Relaxed structures: Cs2SeS2

In Cs2SeS2, one S atom in 12 was replaced by O, Cl or As. All runs used one cell of 30 atoms, in which the atoms and the lattice relaxed.

Cs2SeS2 (started in Cmc21), relaxed in PBE0:
{"group": "Cc", "cell": {"a": 7.872, "b": 11.158, "c": 8.325, "beta": 90.04}, "sites": [["Cs", "4a", 0, 0.0732, 0.4988], ["Cs", "4a", 0.4997, 0.1038, 0.7841], ["S", "4a", 0.223, 0.3374, 0.6646], ["S", "4a", 0.277, 0.163, 0.1649], ["Se", "4a", 0.0003, 0.2903, 0.8148]]}

O substituting for S in Cs2SeS2 (Cmc21), 1 in 12, relaxed in HSE06:
30
Lattice="3.9522 5.6095 -8.4109 3.9033 -5.4742 -8.3397 -7.7921 0.0172 -8.345" pbc="T T T"
Cs 0.099 0.9 -20.935
S -1.749 -3.686 -18.145
S -2.098 1.853 -18.118
S 2.214 1.91 -18.128
Cs 0.021 -0.715 -16.705
Cs -3.745 4.822 -16.701
Se -3.922 -2.249 -15.154
Se 3.933 -2.171 -15.158
Se 0.503 3.388 -15.123
Cs 0.018 -4.325 -14.969
Cs -3.889 1.264 -14.859
Cs 3.746 1.386 -14.827
S 5.688 -1.547 -13.957
S -2.153 -1.736 -13.917
S 2.164 -1.728 -13.894
S -1.329 3.743 -13.884
Cs -0.065 0.778 -12.501
Se -3.886 2.362 -11.009
Se 3.931 2.382 -10.989
Se 0.035 -3.183 -10.945
Cs 3.919 -1.137 -10.782
Cs -3.915 -1.132 -10.717
Cs 0.045 4.438 -10.658
S 1.762 -3.704 -9.659
S 2.18 1.843 -9.745
S -2.141 1.856 -9.737
Cs -0.057 -0.748 -8.305
O -2.121 -1.351 -5.967
S 2.134 -1.746 -5.533
Cs -0.35 0.572 -4.312

O substituting for S in Cs2SeS2 (Cmc21), 1 in 12, relaxed in PBEsol:
30
Lattice="3.7374 5.5202 -7.9146 3.6917 -5.4476 -7.888 -7.568 -0.0125 -7.9661" pbc="T T T"
Cs -0.093 0.796 -19.807
S -1.861 -3.645 -17.154
S -2.081 1.833 -17.117
S 1.93 1.845 -17.136
Cs -0.083 -0.759 -15.817
Cs -3.771 4.721 -15.791
Se -3.878 -2.344 -14.452
Se 0.169 3.19 -14.47
Se 3.644 -2.242 -14.402
Cs -3.844 1.111 -14.151
Cs 3.434 1.272 -14.014
O 1.559 3.823 -13.575
S -2.105 -1.847 -13.181
S -1.634 3.626 -13.177
S 1.884 -1.795 -13.092
S 5.392 -1.731 -13.108
Cs -0.145 0.781 -11.867
Se -3.784 2.368 -10.516
Se -0.022 -3.109 -10.442
Se 3.729 2.389 -10.4
Cs 0.073 4.43 -10.283
Cs -3.818 -1.091 -10.207
Cs 3.68 -1.054 -10.134
S -2.026 1.903 -9.212
S 1.949 1.854 -9.153
S 1.686 -3.631 -9.093
Cs -0.183 -0.8 -7.807
Cs -3.746 1.035 -6.283
S 1.947 -1.813 -5.181
Cs -0.093 0.776 -3.966

O substituting for S in Cs2SeS2 (Cmc21), 1 in 12, relaxed in r2SCAN:
30
Lattice="3.8704 5.6042 -8.2304 3.8296 -5.4945 -8.1744 -7.7251 0.012 -8.2136" pbc="T T T"
Cs 0.018 0.842 -20.531
S -1.805 -3.709 -17.818
S -2.11 1.863 -17.768
S 2.109 1.872 -17.783
Cs -0.017 -0.707 -16.391
Cs -3.768 4.829 -16.365
Se -3.922 -2.295 -14.908
Se 3.807 -2.205 -14.894
Se 0.397 3.349 -14.852
Cs -0.015 -4.362 -14.687
Cs -3.887 1.221 -14.617
Cs 3.615 1.359 -14.524
S -2.142 -1.785 -13.663
S -1.478 3.72 -13.657
S 2.042 -1.753 -13.604
S 5.567 -1.64 -13.648
Cs -0.109 0.766 -12.265
Se 0.025 -3.166 -10.759
Se -3.858 2.381 -10.849
Se 3.837 2.393 -10.773
Cs 0.102 4.452 -10.592
Cs -3.87 -1.129 -10.539
Cs 3.839 -1.122 -10.544
S -2.102 1.911 -9.553
S 2.08 1.834 -9.519
S 1.741 -3.689 -9.434
Cs -0.118 -0.749 -8.109
O -2.146 -1.464 -5.763
S 2.063 -1.781 -5.402
Cs -0.279 0.632 -4.192

O substituting for S in Cs2SeS2 (Cmc21), 1 in 12, relaxed in PBE0:
30
Lattice="3.9454 5.6043 -8.3968 3.8966 -5.4689 -8.3256 -7.7764 0.0173 -8.3298" pbc="T T T"
Cs 0.098 0.898 -20.894
S -1.744 -3.681 -18.113
S -2.092 1.859 -18.086
S 2.211 1.909 -18.097
Cs 0.024 -0.712 -16.672
Cs -3.735 4.819 -16.667
Se -3.914 -2.254 -15.129
Se 3.924 -2.176 -15.135
Se 0.498 3.376 -15.099
Cs 0.022 -4.324 -14.946
Cs -3.879 1.259 -14.838
Cs 3.739 1.382 -14.804
S -2.146 -1.74 -13.894
S 2.159 -1.727 -13.869
S 5.678 -1.552 -13.934
S -1.332 3.736 -13.862
Cs -0.064 0.775 -12.475
Se -3.876 2.367 -10.992
Se 3.921 2.385 -10.972
Se 0.035 -3.172 -10.928
Cs 3.915 -1.131 -10.764
Cs -3.902 -1.127 -10.702
Cs 0.054 4.438 -10.649
S 2.175 1.841 -9.725
S -2.133 1.863 -9.72
S 1.761 -3.693 -9.641
Cs -0.059 -0.746 -8.284
O -2.12 -1.357 -5.957
S 2.13 -1.748 -5.521
Cs -0.34 0.58 -4.298

Cl substituting for S in Cs2SeS2 (Cmc21), 1 in 12, spin-polarized, relaxed in HSE06:
30
Lattice="3.95 5.5212 -8.2899 3.8756 -5.5508 -8.3462 -8.0717 -0.0911 -8.4346" pbc="T T T"
Cs -0.218 0.687 -20.86
S -1.908 -3.811 -18.083
S -2.407 1.606 -18.074
S 2.053 1.72 -18.037
Cs -0.142 -0.958 -16.68
Cs -4.133 4.712 -16.681
Se -0.941 2.932 -15.606
Se -4.057 -2.459 -15.218
Se 3.843 -2.329 -15.135
Cs -4.162 1.029 -14.933
Cs 3.791 1.186 -14.812
S -2.317 -1.964 -13.934
S 2.068 -1.863 -13.89
S 5.597 -1.773 -13.895
S -2.04 3.633 -13.871
Cl 2.065 3.951 -13.612
Cs -0.14 0.835 -12.659
Se -0.137 -3.245 -10.979
Se -4.052 2.249 -11.027
Se 3.967 2.341 -10.893
Cs -4.089 -1.241 -10.799
Cs 3.862 -1.202 -10.696
Cs -0.006 4.358 -10.702
S -2.267 1.713 -9.819
S 1.614 -3.735 -9.704
S 2.169 1.778 -9.739
Cs -0.078 -0.815 -8.316
Cs -3.969 0.919 -6.568
S 2.229 -1.866 -5.566
Cs 0.099 0.831 -4.108

Cl substituting for S in Cs2SeS2 (Cmc21), 1 in 12, spin-polarized, relaxed in PBEsol:
30
Lattice="3.7734 5.4364 -7.8955 3.7148 -5.4988 -7.965 -7.79 -0.0926 -8.0726" pbc="T T T"
Cs -0.24 0.645 -19.901
S -1.953 -3.727 -17.225
S -2.327 1.612 -17.249
S 1.853 1.731 -17.203
Cs -0.167 -0.945 -15.911
Cs -3.988 4.62 -15.919
Se -0.879 2.848 -14.926
Se -3.917 -2.476 -14.591
Se 3.661 -2.383 -14.484
Cs -4.03 0.97 -14.268
Cs 3.593 1.086 -14.165
S -2.182 -1.98 -13.271
S 1.88 -1.928 -13.212
S 5.421 -1.809 -13.229
S -2.037 3.533 -13.184
Cl 1.962 3.779 -12.907
Cs -0.124 0.831 -12.068
Se -0.15 -3.184 -10.575
Se -3.923 2.261 -10.577
Se 3.77 2.346 -10.468
Cs -3.986 -1.18 -10.359
Cs 3.675 -1.158 -10.222
Cs -0.096 4.332 -10.227
S 1.591 -3.693 -9.261
S -2.15 1.698 -9.334
S 1.982 1.789 -9.266
Cs -0.123 -0.844 -7.931
Cs -3.843 0.856 -6.291
S 2.063 -1.893 -5.296
Cs 0.089 0.815 -3.893

Cl substituting for S in Cs2SeS2 (Cmc21), 1 in 12, spin-polarized, relaxed in r2SCAN:
30
Lattice="3.8866 5.5072 -8.1631 3.8174 -5.5682 -8.2376 -7.9798 -0.1023 -8.3312" pbc="T T T"
Cs -0.223 0.627 -20.577
S -2.389 1.569 -17.861
S -1.938 -3.814 -17.822
S 1.963 1.718 -17.783
Cs -0.156 -0.954 -16.447
Cs -4.077 4.7 -16.444
Se -0.901 2.901 -15.401
Se -4.018 -2.488 -15.042
Se 3.783 -2.378 -14.944
Cs -4.113 1.011 -14.741
Cs 3.697 1.147 -14.62
S -2.273 -1.99 -13.743
S 1.997 -1.924 -13.687
S 5.541 -1.8 -13.695
S -2.024 3.604 -13.659
Cl 2.024 3.885 -13.358
Cs -0.121 0.816 -12.479
Se -0.147 -3.244 -10.858
Se -4.015 2.253 -10.889
Se 3.885 2.337 -10.771
Cs -4.077 -1.247 -10.689
Cs 3.778 -1.219 -10.563
Cs -0.063 4.351 -10.573
S -2.228 1.692 -9.673
S 1.602 -3.765 -9.57
S 2.089 1.78 -9.592
Cs -0.115 -0.82 -8.184
Cs -3.918 0.896 -6.489
S 2.159 -1.888 -5.492
Cs 0.115 0.812 -4.029

Cl substituting for S in Cs2SeS2 (Cmc21), 1 in 12, spin-polarized, relaxed in PBE0:
30
Lattice="3.9452 5.5157 -8.2797 3.8719 -5.5462 -8.336 -8.0507 -0.0905 -8.4186" pbc="T T T"
Cs -0.207 0.685 -20.826
S -1.897 -3.806 -18.053
S -2.389 1.605 -18.048
S 2.055 1.722 -18.01
Cs -0.136 -0.955 -16.653
Cs -4.12 4.704 -16.656
Se -0.922 2.928 -15.581
Se -4.045 -2.464 -15.197
Se 3.842 -2.335 -15.117
Cs -4.145 1.023 -14.914
Cs 3.79 1.182 -14.793
S -2.305 -1.967 -13.914
S 2.07 -1.866 -13.87
S 5.594 -1.777 -13.878
S -2.027 3.626 -13.851
Cl 2.064 3.943 -13.592
Cs -0.13 0.831 -12.633
Se -0.134 -3.234 -10.963
Se -4.043 2.252 -11.01
Se 3.965 2.343 -10.882
Cs -4.077 -1.238 -10.786
Cs 3.861 -1.197 -10.686
Cs -0.002 4.359 -10.689
S -2.258 1.716 -9.806
S 1.616 -3.726 -9.69
S 2.17 1.78 -9.723
Cs -0.073 -0.812 -8.299
Cs -3.957 0.92 -6.56
S 2.225 -1.867 -5.559
Cs 0.101 0.829 -4.097

As substituting for S in Cs2SeS2 (Cmc21), 1 in 12, spin-polarized, relaxed in HSE06:
30
Lattice="4.0143 5.5794 -8.3998 4.0214 -5.6352 -8.435 -7.8891 -0.0204 -8.3476" pbc="T T T"
Cs 0.117 0.766 -20.994
S -2.128 1.755 -18.204
S 2.334 1.779 -18.225
S -1.66 -3.823 -18.136
Cs 0.098 -0.841 -16.795
Se 4.039 -2.411 -15.26
Se -3.877 -2.365 -15.21
Cs 4.153 1.072 -15.096
Se 0.085 3.215 -15.106
Cs -3.889 1.136 -14.972
Cs 0.03 -4.416 -14.95
S 5.817 -1.886 -14.039
S -2.126 -1.814 -13.962
S 2.292 -1.835 -14.018
S -1.756 3.766 -13.943
As 1.968 3.768 -13.893
Cs -0.019 0.691 -12.489
Se 0.078 -3.308 -11.087
Se 3.991 2.311 -11.089
Se -3.915 2.301 -10.953
Cs 4.034 -1.188 -10.836
Cs -3.93 -1.215 -10.721
Cs -0.011 4.396 -10.715
S 1.845 -3.819 -9.844
S 2.248 1.777 -9.823
S -2.168 1.751 -9.702
Cs 0.142 -0.88 -8.451
Cs 4.003 4.718 -8.434
S 2.246 -1.844 -5.62
Cs 0.113 0.871 -4.151

As substituting for S in Cs2SeS2 (Cmc21), 1 in 12, spin-polarized, relaxed in PBEsol:
30
Lattice="3.8632 5.5175 -7.9938 3.8509 -5.574 -8.0375 -7.585 -0.041 -7.9545" pbc="T T T"
Cs 0.11 0.736 -19.988
S -2.025 1.752 -17.367
S 2.168 1.814 -17.323
S -1.69 -3.736 -17.232
Cs 0.061 -0.833 -15.986
Se -3.74 -2.409 -14.56
Se 3.89 -2.439 -14.602
Cs 4.008 0.991 -14.408
Se 0.173 3.123 -14.382
Cs 0.041 -4.448 -14.264
Cs -3.731 1.046 -14.294
S -1.989 -1.875 -13.268
S 2.131 -1.874 -13.339
S 5.665 -1.911 -13.341
S -1.727 3.634 -13.229
As 2.036 3.621 -13.109
Cs 0 0.653 -11.87
Se 0.062 -3.229 -10.628
Se 3.75 2.364 -10.633
Se -3.773 2.315 -10.482
Cs 3.852 -1.111 -10.355
Cs -3.81 -1.165 -10.256
Cs -0.041 4.4 -10.21
S 1.839 -3.735 -9.365
S 2.048 1.817 -9.29
S -2.021 1.76 -9.207
Cs 0.103 -0.872 -8.045
Cs 3.85 4.669 -8.011
S 2.063 -1.865 -5.349
Cs 0.126 0.867 -3.941

As substituting for S in Cs2SeS2 (Cmc21), 1 in 12, spin-polarized, relaxed in r2SCAN:
30
Lattice="3.9651 5.5831 -8.2671 3.9685 -5.6339 -8.3002 -7.8127 -0.0218 -8.2263" pbc="T T T"
Cs 0.094 0.742 -20.658
S -2.096 1.763 -17.915
S 2.269 1.809 -17.93
S -1.688 -3.797 -17.838
Cs 0.078 -0.811 -16.521
Se -3.859 -2.386 -15.001
Se 3.984 -2.425 -15.037
Cs 4.103 1.065 -14.872
Se 0.086 3.2 -14.885
Cs -3.862 1.126 -14.76
Cs 0.017 -4.434 -14.727
S 5.769 -1.894 -13.805
S 2.227 -1.848 -13.786
S -2.102 -1.833 -13.739
S -1.783 3.748 -13.706
As 1.963 3.751 -13.671
Cs -0.023 0.67 -12.293
Se 0.068 -3.292 -10.941
Se 3.945 2.337 -10.936
Se -3.88 2.322 -10.801
Cs 3.976 -1.174 -10.677
Cs -3.909 -1.203 -10.574
Cs -0.04 4.41 -10.554
S 1.845 -3.815 -9.694
S 2.19 1.808 -9.661
S -2.128 1.758 -9.539
Cs 0.135 -0.849 -8.326
Cs 3.952 4.75 -8.288
S 2.179 -1.855 -5.524
Cs 0.126 0.846 -4.078

As substituting for S in Cs2SeS2 (Cmc21), 1 in 12, spin-polarized, relaxed in PBE0:
30
Lattice="4.0107 5.5716 -8.3898 4.0182 -5.6277 -8.4251 -7.8719 -0.0202 -8.3327" pbc="T T T"
Cs 0.126 0.762 -20.959
S -2.117 1.761 -18.176
S 2.338 1.781 -18.199
S -1.65 -3.814 -18.108
Cs 0.106 -0.839 -16.766
Se -3.866 -2.37 -15.188
Se 4.037 -2.417 -15.242
Cs 4.156 1.066 -15.08
Se 0.089 3.205 -15.09
Cs -3.874 1.13 -14.955
Cs 0.039 -4.414 -14.931
S 5.815 -1.892 -14.023
S 2.295 -1.835 -13.998
S -2.116 -1.819 -13.942
S -1.748 3.758 -13.921
As 1.971 3.754 -13.875
Cs -0.018 0.69 -12.47
Se 0.08 -3.295 -11.074
Se 3.987 2.314 -11.078
Se -3.906 2.307 -10.937
Cs 4.034 -1.183 -10.826
Cs -3.917 -1.209 -10.708
Cs -0.005 4.395 -10.701
S 1.846 -3.807 -9.834
S 2.247 1.777 -9.811
S -2.159 1.756 -9.688
Cs 0.147 -0.877 -8.437
Cs 3.999 4.714 -8.42
S 2.244 -1.845 -5.61
Cs 0.114 0.866 -4.14
